Relaxed surfaces of ZnMnS2 (P-4m2)

Miller indices refer to the conventional cell with roughly a = 3.9 Å, c = 5.5 Å. A slab's termination, or an adsorbate's site, needn't be the most stable one. Unless it was free, the lattice is the bulk crystal's, which may come from another functional.

A (100) slab (6 Mn, 12 S and 6 Zn atoms), relaxed in r2SCAN with the first 8 atoms held:
24
Lattice="6.7437 0 0 -2.3733 6.3123 0 0 0 23.8769" pbc="T T F"
Zn 0 0 10.979
S 2.196 0.814 10.979
Zn 2.185 3.156 10.979
S 4.381 3.971 10.979
Mn 3.372 0 12.898
S 5.641 0.764 12.898
Mn -1.187 3.156 12.898
S 1.082 3.92 12.898
S 2.233 0.788 7
S 4.419 3.944 7
Zn 2.486 2.948 7.586
Zn -2.073 6.104 7.586
Mn 3.339 0.023 8.978
Mn 5.524 3.179 8.978
S 5.616 0.781 9.074
S 1.058 3.937 9.074
S 2.18 0.825 14.808
S 4.365 3.981 14.808
Zn 6.721 0.016 14.877
Zn 2.162 3.172 14.877
Mn -0.899 2.957 16.329
Mn 1.287 6.113 16.329
S 5.726 0.705 16.847
S 1.167 3.861 16.847

A (112) slab (12 Mn, 24 S and 12 Zn atoms), relaxed in r2SCAN:
48
Lattice="5.4288 0 0 0 15.5194 0 0 0 24.0399" pbc="T T F"
S 4.046 0.013 7.025
S 4.046 7.773 7.025
S 4.125 3.983 7.069
S 4.125 11.742 7.069
Mn 2.999 2.003 7.576
Zn 3.033 5.861 7.646
Mn 2.999 9.762 7.576
Zn 3.033 13.621 7.646
Mn 5.331 0.091 9.014
Zn 5.352 3.959 9.025
Mn 5.331 7.851 9.014
Zn 5.352 11.719 9.025
S 1.277 5.882 9.112
S 1.277 13.641 9.112
S 1.269 2.051 9.177
S 1.269 9.811 9.177
S 4.006 0.151 11.046
S 4.001 3.97 10.983
S 4.006 7.911 11.046
S 4.001 11.73 10.983
Zn 2.64 2.06 11.095
Mn 2.638 5.939 11.095
Zn 2.64 9.82 11.095
Mn 2.638 13.699 11.095
Zn 5.355 0.166 12.945
Mn 5.353 4.047 12.945
Zn 5.355 7.926 12.945
Mn 5.353 11.806 12.945
S 1.291 2.075 12.994
S 1.291 9.834 12.994
S 1.287 6.016 13.057
S 1.287 13.775 13.057
S 3.984 0.175 14.863
S 3.992 4.104 14.928
S 3.984 7.935 14.863
S 3.992 11.864 14.928
Mn 2.616 2.135 15.026
Zn 2.638 6.027 15.015
Mn 2.616 9.895 15.026
Zn 2.638 13.787 15.015
Zn 0.319 4.125 16.394
Zn 0.319 11.884 16.394
Mn 0.284 0.223 16.464
Mn 0.284 7.983 16.464
S 1.332 2.213 17.015
S 1.41 6.003 16.971
S 1.332 9.973 17.015
S 1.41 13.763 16.971

A (001) slab (6 Mn, 12 S and 6 Zn atoms), relaxed in r2SCAN:
24
Lattice="5.4288 0 0 0 5.4288 0 0 0 30.9134" pbc="T T F"
Zn 0 0 8.317
S 3.93 1.499 8.46
S 1.499 3.929 8.46
Mn 2.714 0 9.902
Mn 0 2.714 9.902
S 1.349 1.349 11.346
S 4.08 4.08 11.346
Zn 0 0 12.696
Zn 2.714 2.714 12.674
S 4.068 1.361 14.027
S 1.361 4.068 14.027
Mn 2.714 0 15.457
Mn 0 2.714 15.457
S 1.361 1.361 16.887
S 4.068 4.068 16.887
Zn 0 0 18.217
Zn 2.714 2.714 18.239
S 4.08 1.349 19.567
S 1.349 4.08 19.567
Mn 2.714 0 21.011
Mn 0 2.714 21.011
S 1.499 1.499 22.454
S 3.93 3.929 22.454
Zn 0 0 22.596

A (113) slab (16 Mn, 32 S and 16 Zn atoms), relaxed in r2SCAN with the first 22 atoms held:
64
Lattice="10.2187 0 0 2.8841 10.4676 0 0 0 26.5014" pbc="T T F"
S 1.573 3.79 11.304
S 3.015 9.024 11.304
Mn 3.791 4.586 11.723
Mn 5.234 9.82 11.723
S 5.289 2.766 12.142
S 6.731 8 12.142
Zn 7.459 3.576 12.487
Zn 8.901 8.81 12.487
S 8.908 1.769 12.832
S 10.35 7.003 12.832
Mn 0.907 2.566 13.251
Mn 2.349 7.799 13.251
S 2.405 0.745 13.669
S 3.847 5.979 13.669
Zn 4.575 1.555 14.015
Zn 6.017 6.789 14.015
S 7.466 4.982 14.36
S 8.908 10.216 14.36
Mn 8.242 0.545 14.778
Mn 9.684 5.778 14.778
S 11.181 3.958 15.197
S 12.623 9.192 15.197
S 3.557 8.325 7.366
S 2.399 3.71 7.485
Mn 2.795 6.013 7.937
S 7.243 7.703 8.122
S 6.036 2.214 8.172
Zn 5.463 9.087 8.34
Zn 4.446 3.715 8.396
S 9.702 1.437 8.948
S 10.939 6.814 9.027
Mn 9.212 8.426 9.025
Mn 8.013 3.02 9.064
Zn 1.52 2.48 9.282
Zn 2.425 8.364 9.27
S 2.935 0.502 9.684
S 4.507 5.634 9.737
Mn 6.663 6.596 10.141
Mn 5.177 1.279 10.19
S 8.19 4.796 10.613
S 9.674 10.042 10.658
Zn 9.014 0.479 10.911
Zn 10.381 5.592 10.963
Zn 3.09 4.782 15.53
Zn 4.548 10.156 15.6
S 4.556 2.963 15.87
S 6.001 8.255 15.861
Mn 6.813 3.618 16.304
Mn 8.239 8.99 16.365
S 8.359 1.826 16.82
S 9.57 7.031 16.775
Zn 10.602 2.79 17.232
Zn 2.509 8.339 17.234
Mn 5.461 6.606 17.428
Mn 3.907 1.354 17.482
S 3.166 6.13 17.457
S 1.629 0.869 17.562
Zn 8.697 5.319 18.115
Zn 7.614 0.056 18.161
S 6.566 4.83 18.356
S 8.262 10.267 18.353
Mn 11.231 6.508 18.584
S 10.459 4.298 19.031
S 11.748 8.888 19.139
